Relaxed point defects in Mg2NaGaTe4 (Pmn21)

Each is one defect in a periodic cell, named by the atoms that it adds and removes. Nearby atoms may have rearranged, and its site needn't be the most stable one. Unless it was free, the lattice is the bulk crystal's, which may come from another functional.

One interstitial Ga atom (Ga7Mg12Na6Te24, charge +1), relaxed in r2SCAN+rVV10:
49
Lattice="0 7.6862 -7.3977 9.4953 0 -7.3977 -9.4953 -7.6862 -7.3977" pbc="T T T"
Te 0.033 -1.145 -19.215
Ga 0.026 1.379 -18.479
Ga 4.725 3.65 -17.473
Te -0.002 -6.065 -15.912
Te -0.025 1.659 -15.877
Te -2.608 -2.534 -15.813
Te 6.888 5.185 -15.802
Te 2.566 -2.544 -15.699
Te 4.744 1.172 -15.616
Te -4.754 1.121 -15.483
Na -0.041 -1.21 -14.985
Ga -4.766 -1.439 -14.873
Mg -2.385 -5.122 -14.821
Mg -2.45 2.529 -14.796
Mg 2.383 2.53 -14.837
Te -4.765 -1.95 -12.298
Te 4.712 -1.525 -12.183
Te 4.752 6.075 -12.233
Te 2.11 2.542 -12.085
Te 7.344 2.525 -12.063
Te -2.091 -5.171 -12.044
Te 2.216 -5.154 -11.982
Te -2.24 2.55 -11.993
Te -0.123 -1.086 -11.915
Na -4.746 0.838 -11.385
Na -4.71 -6.446 -11.157
Mg 2.186 -2.433 -11.249
Mg 2.332 5.163 -11.176
Mg 7.175 5.161 -11.179
Mg -7.198 -2.583 -11.082
Mg -2.339 -2.574 -11.092
Na 4.72 1.35 -11.147
Ga -0.039 1.429 -11.117
Te 0.016 1.633 -8.516
Te 2.613 -2.514 -8.421
Te 2.554 5.168 -8.408
Te -2.612 -2.526 -8.316
Te 4.757 1.209 -8.123
Na -0.011 -1.215 -7.562
Na 0.008 6.483 -7.465
Mg -7.085 -5.184 -7.402
Ga -4.775 -1.396 -7.421
Ga 4.748 -1.304 -7.421
Mg -2.381 2.529 -7.43
Mg 2.413 2.578 -7.408
Te 2.164 2.504 -4.632
Te 0.034 -1.123 -4.524
Mg -2.276 -2.431 -3.83
Ga 0.008 1.391 -3.731

One interstitial Ga atom (Ga7Mg12Na6Te24, charge +2, atomic moments summing to 0.6 μB), relaxed in r2SCAN+rVV10:
49
Lattice="0 7.6862 -7.3977 9.4953 0 -7.3977 -9.4953 -7.6862 -7.3977" pbc="T T T"
Te 0.039 -1.129 -19.239
Ga 0.039 1.378 -18.461
Ga 4.702 3.676 -17.463
Te 0.014 -6.131 -15.901
Te -0.048 1.669 -15.865
Te 6.76 5.061 -15.921
Te -2.621 -2.542 -15.801
Te 2.531 -2.551 -15.687
Te 4.736 1.196 -15.585
Te -4.766 1.102 -15.484
Na -0.079 -1.199 -14.976
Mg -2.357 -5.132 -14.844
Ga -4.769 -1.449 -14.848
Mg -2.489 2.513 -14.781
Mg 2.345 2.481 -14.78
Te -4.766 -1.941 -12.269
Te 4.711 -1.548 -12.196
Te 4.773 6.071 -12.233
Te -2.038 -5.14 -12.07
Te 7.356 2.53 -12.012
Te -2.275 2.63 -11.954
Te 2.074 2.564 -12.046
Te 2.241 -5.078 -11.94
Te -0.189 -1.026 -11.918
Na -4.749 0.854 -11.425
Mg 2.132 -2.337 -11.322
Na -4.664 -6.43 -11.173
Na 4.706 1.35 -11.158
Mg 7.192 5.176 -11.153
Mg -7.207 -2.573 -11.078
Mg -2.348 -2.577 -11.075
Ga -0.078 1.462 -11.074
Mg 2.358 5.18 -11.141
Te 2.713 -2.602 -8.509
Te 0.021 1.597 -8.477
Te 2.557 5.156 -8.384
Te -2.607 -2.54 -8.301
Te 4.767 1.207 -8.138
Na 0.038 -1.282 -7.623
Ga -4.788 -1.43 -7.467
Na -0.037 6.398 -7.506
Mg -7.08 -5.203 -7.396
Ga 4.751 -1.276 -7.401
Mg -2.356 2.46 -7.358
Mg 2.42 2.574 -7.389
Te 0.108 -1.085 -4.581
Te 2.195 2.521 -4.617
Mg -2.211 -2.333 -3.925
Ga 0.045 1.407 -3.725

Te in place of one Na atom (Ga6Mg12Na5Te25, charge +1), relaxed in r2SCAN+rVV10:
48
Lattice="0 7.6862 -7.3977 9.4953 0 -7.3977 -9.4953 -7.6862 -7.3977" pbc="T T T"
Te 0.044 -1.125 -19.189
Ga 0.046 1.414 -18.493
Te 0.044 -6.194 -15.88
Te 0.053 1.679 -15.891
Te 2.536 -2.58 -15.748
Te -2.55 -2.515 -15.709
Te 6.948 5.035 -15.749
Te -4.74 1.141 -15.58
Te 4.714 1.16 -15.572
Ga -4.752 -1.402 -14.869
Na 0.025 -1.167 -14.903
Mg 2.449 2.689 -14.884
Mg -2.316 -5.138 -14.793
Mg -2.375 2.415 -14.821
Te -4.755 -1.635 -12.248
Te 4.741 -1.573 -12.161
Te 4.841 6.021 -12.217
Te -2.146 2.48 -12.061
Te 2.211 2.469 -12.104
Te -2.134 -5.172 -12
Te 2.181 -5.109 -12.024
Te 7.348 2.551 -12.009
Te 0.049 -1.199 -11.837
Ga 0.043 1.33 -11.253
Na -4.736 -6.513 -11.247
Mg -2.315 -2.518 -11.242
Na -4.766 1.195 -11.229
Mg 2.457 5.073 -11.222
Mg -7.141 -2.54 -11.134
Na 4.779 1.25 -11.096
Mg 7.225 5.181 -11.076
Mg 2.377 -2.531 -10.98
Te 0.079 1.768 -8.61
Te -2.814 -2.583 -8.374
Te 2.599 5.104 -8.421
Te 2.537 -2.331 -8.22
Te 4.892 1.125 -8.083
Mg -7.068 -5.192 -7.402
Ga 4.828 -1.441 -7.44
Ga -4.928 -1.321 -7.356
Mg -2.414 2.395 -7.373
Mg 2.576 2.485 -7.416
Na 0.011 6.34 -7.404
Te -0.878 -0.737 -7.195
Te 2.17 2.51 -4.653
Te -0.003 -1.177 -4.386
Mg -2.405 -2.609 -3.71
Ga -0.002 1.458 -3.689

Te in place of one Na atom (Ga6Mg12Na5Te25, charge +3), relaxed in r2SCAN+rVV10:
48
Lattice="0 7.6862 -7.3977 9.4953 0 -7.3977 -9.4953 -7.6862 -7.3977" pbc="T T T"
Te 0.021 -1.115 -19.228
Ga 0.004 1.391 -18.482
Te -0.009 -6.333 -16.024
Te -0.019 1.597 -15.863
Te 6.779 5.067 -15.93
Te 4.652 1.186 -15.655
Te -2.517 -2.475 -15.639
Te -4.755 1.147 -15.491
Ga -4.768 -1.402 -14.861
Mg -2.263 -5.138 -14.844
Mg -2.402 2.425 -14.759
Mg 2.333 2.495 -14.779
Na 0.057 -1.205 -14.655
Te -4.831 -1.729 -12.258
Te 4.821 6.009 -12.163
Te 2.114 -5.141 -12.081
Te 4.745 -1.403 -12.147
Te -2.14 -5.204 -12.042
Te -2.232 2.466 -11.968
Te 2.135 2.498 -12.006
Te 7.337 2.63 -12.02
Na -4.867 1.102 -11.337
Mg 2.332 5.178 -11.278
Mg -2.494 -2.638 -11.16
Te -0.014 -1.17 -11.153
Na -4.71 -6.508 -11.136
Mg 2.478 -2.607 -11.144
Mg -7.215 -2.492 -11.052
Na 4.781 1.407 -11.068
Ga -0.033 1.516 -11.038
Mg 7.253 5.23 -10.996
Te 2.56 5.175 -8.488
Te -6.907 -2.582 -8.277
Te -2.735 -2.541 -8.291
Te 2.733 -2.485 -8.299
Te -0.029 1.791 -8.349
Te 4.829 1.237 -8.075
Te -0.008 -1.195 -7.986
Mg -7.164 -5.269 -7.478
Na -0.082 6.255 -7.421
Ga -4.913 -1.234 -7.32
Ga 4.93 -1.22 -7.3
Mg -2.636 2.57 -7.324
Mg 2.584 2.671 -7.299
Te -0.007 -1.103 -4.858
Te 2.221 2.557 -4.573
Mg -2.355 -2.514 -3.94
Ga 0.007 1.474 -3.844

Te in place of one Na atom (Ga6Mg12Na5Te25, charge -1), loosely relaxed in r2SCAN+rVV10:
48
Lattice="0 7.6862 -7.3977 9.4953 0 -7.3977 -9.4953 -7.6862 -7.3977" pbc="T T T"
Te -0.03 -1.16 -19.322
Ga 0.011 1.368 -18.571
Te 0.024 1.565 -15.973
Te -0.042 -6.272 -15.715
Te 2.584 -2.54 -15.687
Te 6.779 4.932 -15.705
Te -2.514 -2.499 -15.64
Te -4.818 1.079 -15.631
Te 4.855 1.102 -15.546
Mg -2.467 2.531 -15.11
Mg 2.503 2.575 -15.088
Mg -2.451 -5.165 -14.799
Ga -4.761 -1.431 -14.808
Na 0.06 -1.191 -14.764
Te -2.188 2.497 -12.354
Te 2.229 2.484 -12.329
Te -4.778 -1.603 -12.173
Te 4.777 -1.61 -12.163
Te 4.732 5.996 -12.149
Te 2.195 -5.15 -12.028
Te -2.15 -5.114 -12.007
Te 0.012 -1.188 -11.752
Te 7.26 2.524 -11.781
Ga 0.014 1.396 -11.513
Na -4.769 -6.487 -11.311
Na -4.664 1.249 -11.186
Mg -7.199 -2.455 -11.059
Mg 2.336 5.002 -11.108
Mg -2.382 -2.492 -11.043
Mg 2.389 -2.528 -11.034
Na 4.631 1.196 -11.008
Mg 7.153 5.192 -11.023
Te -0.01 2.491 -9.147
Te -2.507 -2.475 -8.289
Te 2.445 -2.428 -8.273
Te 2.708 4.898 -8.305
Te 4.681 1.103 -7.95
Na -0.003 6.141 -7.616
Mg -7.105 -5.19 -7.427
Ga 4.704 -1.493 -7.395
Ga -4.708 -1.431 -7.405
Mg 2.188 2.215 -7.2
Mg -2.256 2.263 -7.188
Te -0.048 0.405 -7.128
Te -0.013 -1.188 -4.389
Te 2.091 2.58 -4.429
Mg -2.352 -2.68 -3.713
Ga -0.049 1.361 -3.539

Te in place of one Na atom (Ga6Mg12Na5Te25, charge -3), loosely relaxed in r2SCAN+rVV10:
48
Lattice="0 7.6862 -7.3977 9.4953 0 -7.3977 -9.4953 -7.6862 -7.3977" pbc="T T T"
Te -0.065 -1.154 -19.331
Ga 0.008 1.347 -18.505
Te 0.049 1.451 -15.906
Te -0.12 -5.835 -15.805
Te -2.584 -2.525 -15.598
Te -4.914 1.106 -15.642
Te 6.705 4.988 -15.621
Mg -2.504 2.479 -15.257
Mg 2.567 2.5 -15.082
Ga -4.778 -1.389 -14.758
Na 0.033 -1.348 -14.686
Mg -2.434 -5.186 -14.627
Te -2.17 2.401 -12.512
Te 2.371 2.297 -12.331
Te 4.896 -1.703 -12.136
Te -4.787 -1.541 -12.104
Te 2.176 -5.134 -11.964
Te 7.253 2.538 -12.008
Te 4.628 5.891 -12.036
Te -2.213 -5.139 -11.825
Te 0.031 -1.169 -11.65
Ga 0.041 1.461 -11.477
Na -4.895 -6.57 -11.386
Na -4.637 1.32 -11.204
Mg -7.233 -2.47 -11.028
Mg -2.391 -2.455 -11.012
Mg 2.449 -2.497 -11.021
Mg -2.166 4.804 -11.016
Mg 2.194 4.784 -10.986
Mg 7.135 5.113 -11.005
Na 4.837 1.096 -10.911
Te -0.048 3.105 -9.473
Te -6.858 -2.53 -8.252
Te -2.464 -2.497 -8.273
Te 2.429 -2.511 -8.263
Te -4.552 1.088 -8.187
Te 2.679 4.971 -8.184
Te 4.652 1.102 -7.841
Na -0.07 6.565 -7.753
Mg -7.239 -5.184 -7.367
Ga -4.652 -1.421 -7.379
Mg -2.034 2.272 -7.43
Mg 2.047 2.274 -7.358
Ga 4.633 -1.511 -7.277
Te 0.021 0.311 -7.143
Ga -0.04 1.119 -4.692
Te 2.102 2.634 -4.557
Te 0.018 -1.189 -3.518

Te in place of one Na atom (Ga6Mg12Na5Te25, charge +2, atomic moments summing to 0.6 μB), loosely relaxed in r2SCAN+rVV10:
48
Lattice="0 7.6862 -7.3977 9.4953 0 -7.3977 -9.4953 -7.6862 -7.3977" pbc="T T T"
Te 0.018 -1.115 -19.261
Ga 0.003 1.391 -18.494
Te -0.003 -6.345 -16.047
Te -0.031 1.629 -15.88
Te 6.858 5.135 -15.907
Te 2.432 -2.515 -15.658
Te -2.462 -2.439 -15.644
Te 4.636 1.206 -15.617
Te -4.756 1.173 -15.509
Mg -2.243 -5.117 -14.868
Ga -4.724 -1.377 -14.863
Mg -2.423 2.504 -14.796
Mg 2.331 2.555 -14.796
Na -0.007 -1.09 -14.464
Te -4.829 -1.689 -12.252
Te 4.72 -1.449 -12.154
Te 4.843 6.03 -12.174
Te -2.137 -5.191 -12.064
Te 2.117 -5.146 -12.095
Te -2.203 2.427 -12.009
Te 2.133 2.439 -12.025
Te 7.333 2.598 -12.043
Na -4.848 1.14 -11.286
Mg 2.369 5.116 -11.286
Na -4.709 -6.492 -11.161
Mg -2.505 -2.631 -11.136
Mg 2.453 -2.612 -11.1
Mg -7.223 -2.503 -11.057
Te -0.028 -1.212 -11.093
Na 4.781 1.362 -11.06
Ga -0.029 1.494 -10.954
Mg 7.261 5.205 -11.019
Te 2.647 5.177 -8.5
Te -0.02 1.89 -8.362
Te -2.854 -2.51 -8.303
Te 2.79 -2.458 -8.275
Te 4.84 1.274 -8.062
Te -0.025 -1.47 -7.898
Mg -7.174 -5.229 -7.504
Na 0.006 6.223 -7.46
Mg -2.583 2.585 -7.385
Mg 2.526 2.651 -7.355
Ga -4.99 -1.243 -7.335
Ga 4.96 -1.204 -7.329
Te 0.002 -1.195 -4.825
Te 2.21 2.55 -4.607
Mg -2.372 -2.566 -3.915
Ga 0.006 1.415 -3.884

Te in place of one Na atom (Ga6Mg12Na5Te25, charge -2, atomic moments summing to 0.6 μB), relaxed in r2SCAN+rVV10:
48
Lattice="0 7.6862 -7.3977 9.4953 0 -7.3977 -9.4953 -7.6862 -7.3977" pbc="T T T"
Te -0.041 -1.167 -19.381
Ga 0.016 1.35 -18.597
Te 0.045 1.537 -15.996
Te -0.06 -6.207 -15.727
Te -2.478 -2.494 -15.657
Te 2.594 -2.516 -15.697
Te -4.823 1.08 -15.672
Te 6.697 4.949 -15.613
Te 4.907 1.089 -15.526
Mg -2.463 2.502 -15.154
Mg 2.541 2.533 -15.085
Mg -2.487 -5.161 -14.796
Ga -4.71 -1.413 -14.782
Na 0.07 -1.183 -14.682
Te -2.195 2.444 -12.415
Te 2.289 2.397 -12.34
Te 2.186 -5.135 -12.057
Te 4.848 -1.695 -12.132
Te -4.744 -1.558 -12.139
Te 4.623 5.963 -12.057
Te -2.155 -5.112 -12.002
Te 7.258 2.516 -11.848
Te 0.03 -1.151 -11.663
Na -4.81 -6.492 -11.382
Ga 0.022 1.464 -11.443
Na -4.668 1.3 -11.153
Mg -7.195 -2.454 -11.085
Mg 7.116 5.18 -11.067
Mg -2.357 -2.484 -11.017
Mg 2.417 -2.516 -11.025
Na 4.692 1.121 -10.967
Mg -2.229 4.883 -10.985
Mg 2.199 4.866 -10.974
Te -0.024 2.988 -9.327
Te -2.494 -2.502 -8.273
Te 2.419 -2.482 -8.264
Te 2.755 4.916 -8.215
Te 4.622 1.108 -7.889
Na -0.02 6.174 -7.771
Mg -7.104 -5.175 -7.457
Ga -4.68 -1.437 -7.372
Ga 4.628 -1.494 -7.3
Te -0.048 0.346 -7.337
Mg -2.102 2.233 -7.279
Mg 2.023 2.206 -7.276
Te 2.063 2.595 -4.479
Te -0.012 -1.206 -4.254
Ga -0.063 1.354 -3.568

Te in place of one Mg atom (Ga6Mg11Na6Te25, charge +2), relaxed in r2SCAN+rVV10:
48
Lattice="0 7.6862 -7.3977 9.4953 0 -7.3977 -9.4953 -7.6862 -7.3977" pbc="T T T"
Te 0.008 -1.192 -19.212
Ga -0.003 1.344 -18.636
Te -0.186 1.597 -15.96
Te -0.011 -6.067 -15.885
Te -2.618 -2.537 -15.725
Te 2.553 -2.517 -15.719
Te 6.913 5.177 -15.732
Te -4.775 1.142 -15.524
Na -0.041 -1.27 -14.877
Te 2.447 2.542 -14.867
Mg -2.413 -5.158 -14.831
Ga -4.761 -1.39 -14.809
Mg -2.552 2.586 -14.745
Te -4.758 -1.676 -12.211
Te 4.734 -1.611 -12.18
Te 4.765 6.052 -12.157
Te -2.164 -5.178 -12.049
Te 2.18 -5.192 -12.019
Te 7.362 2.536 -12.038
Te -2.16 2.559 -11.999
Te 2.144 2.588 -11.962
Te -0.009 -1.184 -11.836
Na -4.732 1.158 -11.313
Na -4.739 -6.462 -11.168
Mg 2.319 -2.567 -11.203
Na 4.818 1.226 -11.197
Mg -7.15 -2.557 -11.112
Mg -2.366 -2.56 -11.149
Ga -0.083 1.314 -11.115
Mg 7.176 5.14 -11.084
Mg 2.319 5.334 -11.075
Te 0.108 1.598 -8.527
Te -2.615 -2.528 -8.364
Te 2.569 -2.354 -8.319
Te 2.582 5.147 -8.33
Te -4.506 1.066 -8.209
Te 4.741 1.145 -8.166
Na 0.014 6.477 -7.462
Mg -7.1 -5.162 -7.432
Ga -4.774 -1.484 -7.386
Na -0.127 -1.184 -7.413
Mg -2.243 2.6 -7.395
Mg 2.466 2.553 -7.356
Ga 4.856 -1.324 -7.323
Te 2.17 2.508 -4.606
Te -0.027 -1.124 -4.422
Mg -2.337 -2.491 -3.704
Ga 0.005 1.404 -3.689

Te in place of one Mg atom (Ga6Mg11Na6Te25, charge +1, atomic moments summing to 0.6 μB), relaxed in r2SCAN+rVV10:
48
Lattice="0 7.6862 -7.3977 9.4953 0 -7.3977 -9.4953 -7.6862 -7.3977" pbc="T T T"
Te -0.019 -1.143 -19.043
Ga -0.035 1.431 -18.528
Te -0.072 2.265 -16.034
Te -0.024 -6.156 -15.916
Te -2.569 -2.418 -15.662
Te 2.422 -2.432 -15.66
Te 6.935 5.149 -15.733
Te -4.83 1.122 -15.497
Na -0.057 -0.71 -15.126
Mg -2.349 -5.079 -14.856
Ga -4.807 -1.414 -14.767
Mg -2.542 2.453 -14.724
Te 2.988 2.678 -14.639
Te -4.778 -1.675 -12.168
Te 4.728 -1.619 -12.204
Te 4.709 5.983 -12.203
Te -2.224 -5.234 -12.086
Te 2.128 -5.192 -12.11
Te -0.055 -1.195 -12.001
Te -2.133 2.523 -11.972
Te 7.367 2.566 -12.028
Te 2.165 2.466 -11.793
Na -4.78 1.206 -11.407
Mg 2.27 -2.571 -11.279
Mg -2.349 -2.613 -11.188
Na -4.769 -6.546 -11.147
Mg -7.167 -2.564 -11.055
Ga -0.067 1.24 -11.055
Na 4.866 1.193 -11.118
Mg 2.28 5.21 -11.068
Mg 7.121 5.165 -11.039
Te -2.728 -2.665 -8.407
Te 2.629 -2.335 -8.442
Te 0.089 1.388 -8.44
Te -4.385 0.959 -8.321
Te 2.538 5.13 -8.299
Te 4.801 1.201 -8.099
Mg -7.163 -5.12 -7.49
Na -0.144 -1.489 -7.477
Ga -4.809 -1.515 -7.41
Ga 4.835 -1.317 -7.389
Mg -2.223 2.545 -7.399
Mg 2.432 2.503 -7.383
Na -0.019 6.453 -7.306
Te 2.168 2.51 -4.605
Te -0.032 -1.163 -4.476
Mg -2.347 -2.517 -3.716
Ga 0 1.368 -3.728

Te in place of one Ga atom (Ga5Mg12Na6Te25, charge +1), relaxed in r2SCAN+rVV10:
48
Lattice="0 7.6862 -7.3977 9.4953 0 -7.3977 -9.4953 -7.6862 -7.3977" pbc="T T T"
Te -0.023 -1.582 -19.537
Te -0.037 1.284 -18.527
Te 0.022 -5.986 -15.883
Te -2.553 -2.458 -15.823
Te 6.85 5.157 -15.703
Te -0.016 1.726 -15.62
Te -4.719 1.194 -15.488
Te 4.748 1.199 -15.525
Mg -2.426 -5.086 -14.947
Na 0.019 -1.234 -14.897
Ga -4.697 -1.362 -14.831
Mg -2.498 2.647 -14.672
Mg 2.495 2.63 -14.731
Te 4.687 -1.864 -12.277
Te -4.72 -1.627 -12.224
Te 4.772 6.021 -12.172
Te -2.32 -4.957 -12.11
Te 2.246 -4.907 -12.107
Te 7.287 2.274 -12.025
Te 2.206 2.479 -11.974
Te -0.036 -1.074 -11.867
Te -2.18 2.538 -11.924
Mg -7.111 -2.674 -11.243
Na 4.692 0.957 -11.17
Na -4.803 1.212 -11.187
Mg 7.119 4.917 -11.198
Na -4.695 -6.563 -11.114
Ga 0 1.43 -11.072
Mg 2.399 5.091 -11.058
Mg -2.33 -2.355 -11.018
Mg 2.251 -2.325 -10.996
Te -6.901 -2.445 -8.471
Te 0.022 1.649 -8.472
Te -2.56 -2.445 -8.274
Te 2.539 -2.438 -8.256
Te 2.648 5.16 -8.291
Te 4.768 1.16 -8.131
Na 0.002 6.477 -7.788
Mg -7.04 -5.049 -7.541
Ga -4.774 -1.335 -7.458
Ga 4.741 -1.351 -7.364
Mg -2.391 2.534 -7.405
Mg 2.441 2.532 -7.411
Na -0.014 -1.128 -7.298
Te 2.216 2.369 -4.64
Te 0.033 -1.239 -4.274
Mg -2.361 -2.519 -3.665
Ga 0.029 1.323 -3.688

Te in place of one Ga atom (Ga5Mg12Na6Te25, charge +2, atomic moments summing to 0.6 μB), relaxed in r2SCAN+rVV10:
48
Lattice="0 7.6862 -7.3977 9.4953 0 -7.3977 -9.4953 -7.6862 -7.3977" pbc="T T T"
Te -0.021 -1.478 -19.64
Te 0.039 1.338 -18.63
Te -2.454 -2.421 -15.861
Te 0.007 -6.045 -15.782
Te 0.022 1.753 -15.801
Te 6.736 5.079 -15.667
Te 4.766 1.118 -15.55
Te -4.763 1.155 -15.396
Mg -2.442 -5.046 -14.955
Ga -4.644 -1.43 -14.892
Na 0.1 -1.177 -14.89
Mg 2.553 2.628 -14.791
Mg -2.495 2.589 -14.747
Te 4.563 -2.089 -12.3
Te -4.62 -1.968 -12.297
Te -2.249 -4.845 -12.079
Te 4.764 6.231 -12.105
Te 2.408 -4.752 -12.004
Te 7.26 2.338 -11.972
Te -2.166 2.481 -11.993
Te 2.232 2.501 -12.032
Te 0 -1.027 -11.881
Mg -7.148 -2.69 -11.308
Na 4.693 0.881 -11.284
Na -4.732 0.979 -11.279
Mg 7.087 5.015 -11.234
Ga 0.034 1.474 -11.089
Mg 2.411 5.122 -11.1
Na -4.739 -6.331 -11.034
Mg -2.226 -2.266 -10.897
Mg 2.188 -2.21 -10.787
Te -6.922 -2.509 -8.542
Te 0.015 1.716 -8.499
Te 2.687 5.116 -8.316
Te -2.53 -2.446 -8.182
Te 4.785 1.163 -8.218
Te 2.463 -2.372 -8.081
Na -0.041 6.351 -8.022
Mg -7.071 -5.051 -7.457
Ga -4.822 -1.413 -7.49
Mg -2.406 2.481 -7.355
Mg 2.464 2.491 -7.435
Ga 4.72 -1.292 -7.303
Na -0.065 -0.983 -7.142
Te 2.107 2.361 -4.664
Te -0.052 -1.257 -4.142
Mg -2.431 -2.629 -3.625
Ga -0.035 1.324 -3.599

Na in place of one Te atom (Ga6Mg12Na7Te23, charge +1), relaxed in r2SCAN+rVV10:
48
Lattice="0 7.6862 -7.3977 9.4953 0 -7.3977 -9.4953 -7.6862 -7.3977" pbc="T T T"
Te -0.001 -1.002 -18.936
Ga 0.745 1.769 -18.629
Te 0.017 2.183 -15.935
Te -0.009 -6.251 -15.84
Te 2.44 -2.548 -15.694
Te -2.542 -2.555 -15.607
Na -0.077 -0.741 -15.556
Te 6.99 5.112 -15.629
Te -4.645 1.068 -15.53
Te 4.662 1.125 -15.511
Mg -2.47 -5.214 -14.79
Ga -4.757 -1.454 -14.722
Mg -2.408 2.527 -14.645
Mg 2.38 2.467 -14.589
Na 0.385 -3.746 -13.715
Te 4.67 -1.883 -12.189
Te -1.867 -5.081 -12.092
Te -4.807 -1.423 -12.098
Te 4.784 5.998 -12.054
Te 7.371 2.504 -11.998
Te -0.048 -1.157 -11.911
Te -2.257 2.425 -11.848
Te 2.191 2.44 -11.822
Na -4.363 -6.499 -11.258
Na -5.282 1.55 -11.279
Mg -7.228 -2.476 -11.16
Na 4.845 1.04 -11.185
Mg -2.424 -2.547 -11.122
Ga -0.033 1.36 -10.991
Mg 2.344 5.105 -10.995
Mg 7.234 5.136 -11.013
Mg 2.317 -2.004 -10.784
Mg -6.92 -5.274 -8.886
Te 0 1.374 -8.358
Te -2.784 -2.617 -8.341
Te 2.7 -2.596 -8.158
Te 2.582 5.056 -8.2
Te 4.753 1.062 -8.084
Na -0.09 -1.57 -7.485
Ga -4.854 -1.406 -7.409
Mg -2.423 2.434 -7.404
Ga 4.847 -1.443 -7.264
Mg 2.42 2.404 -7.338
Na 0.044 6.352 -7.139
Te 0 -1.262 -4.429
Te 2.23 2.428 -4.426
Ga -0.059 1.246 -3.675
Mg -2.333 -2.597 -3.615

Na in place of one Te atom (Ga6Mg12Na7Te23, charge +3), relaxed in r2SCAN+rVV10:
48
Lattice="0 7.6862 -7.3977 9.4953 0 -7.3977 -9.4953 -7.6862 -7.3977" pbc="T T T"
Te -0.103 -1.156 -19.351
Ga -0.587 1.092 -18.286
Te 0.06 2.108 -16.057
Te 0.105 -6.212 -15.754
Te 2.39 -2.435 -15.745
Te -4.545 1.049 -15.745
Te 6.851 5.018 -15.67
Te -2.387 -2.528 -15.546
Te 4.793 1.083 -15.43
Mg -2.475 -5.296 -15.068
Ga -4.664 -1.415 -14.771
Na -0.022 -0.628 -14.802
Mg 2.561 2.479 -14.651
Mg -2.448 2.555 -14.742
Na 0.354 -3.687 -13.755
Te -2.04 -4.983 -12.229
Te 4.589 -2.07 -12.177
Te -4.784 -1.319 -12.145
Te -2.084 2.514 -11.989
Te 4.796 5.989 -12.031
Te 2.27 2.339 -11.896
Te 7.43 2.471 -11.92
Te -0.056 -1.189 -11.739
Na -4.568 -6.485 -11.477
Na 4.943 0.926 -11.36
Mg -7.174 -2.365 -11.169
Na -4.822 1.574 -11.109
Mg -2.493 -2.43 -11.007
Ga 0.02 1.385 -11.001
Mg 2.399 5.004 -11.008
Mg 7.169 5.059 -10.951
Mg 2.392 -1.653 -10.597
Mg -6.832 -5.182 -8.901
Te 0.064 1.514 -8.384
Te -2.738 -2.555 -8.27
Te 4.722 0.962 -8.193
Te 2.735 5.011 -8.226
Te 2.551 -2.551 -8.045
Na 0.04 6.231 -7.703
Ga -4.881 -1.442 -7.355
Na -0.142 -1.314 -7.298
Mg -2.337 2.435 -7.313
Mg 2.503 2.405 -7.32
Ga 4.792 -1.5 -7.228
Te 2.204 2.558 -4.435
Te 0.049 -1.254 -4.265
Mg -2.349 -2.559 -3.631
Ga 0.022 1.268 -3.588

Na in place of one Te atom (Ga6Mg12Na7Te23, charge -1), relaxed in r2SCAN+rVV10:
48
Lattice="0 7.6862 -7.3977 9.4953 0 -7.3977 -9.4953 -7.6862 -7.3977" pbc="T T T"
Te -0.039 -1.375 -19.023
Ga 0.748 1.502 -18.709
Na -0.056 -0.757 -15.986
Te -0.028 2.168 -15.946
Te 0.112 -5.972 -15.766
Te -2.653 -2.531 -15.703
Te 2.534 -2.481 -15.684
Te 7.076 5.171 -15.649
Te 4.71 1.21 -15.448
Te -4.832 1.188 -15.345
Mg -2.491 -5.27 -14.871
Ga -4.782 -1.365 -14.642
Mg -2.439 2.525 -14.615
Mg 2.361 2.546 -14.647
Na -0.118 -3.261 -13.968
Te -1.853 -5.161 -12.159
Te 4.793 -1.622 -12.165
Te 4.749 6.043 -12.212
Te -4.779 -1.528 -12.027
Te 7.37 2.336 -11.96
Te 2.069 2.555 -11.887
Te 0.058 -1.224 -11.765
Te -2.321 2.421 -11.823
Mg 2.387 -2.99 -11.528
Na 4.668 1.194 -11.227
Na -5.267 1.434 -11.155
Na -4.424 -6.462 -11.071
Mg -7.177 -2.704 -11.096
Mg -2.325 -2.618 -11.096
Mg 7.112 4.971 -11.14
Ga -0.076 1.31 -11.002
Mg 2.363 5.181 -11.003
Te 2.801 -2.72 -8.585
Te -0.01 1.374 -8.362
Te -2.713 -2.586 -8.32
Te 4.698 1.077 -8.173
Te 2.571 5.135 -8.208
Na 0.112 -1.63 -7.608
Ga 4.795 -1.482 -7.47
Ga -4.777 -1.335 -7.375
Mg -2.366 2.501 -7.363
Mg 2.373 2.459 -7.366
Na 0.064 6.578 -7.209
Mg -6.916 -4.901 -6.714
Te 2.325 2.349 -4.572
Te 0.049 -1.197 -4.425
Mg -2.294 -2.566 -3.67
Ga 0.109 1.33 -3.601
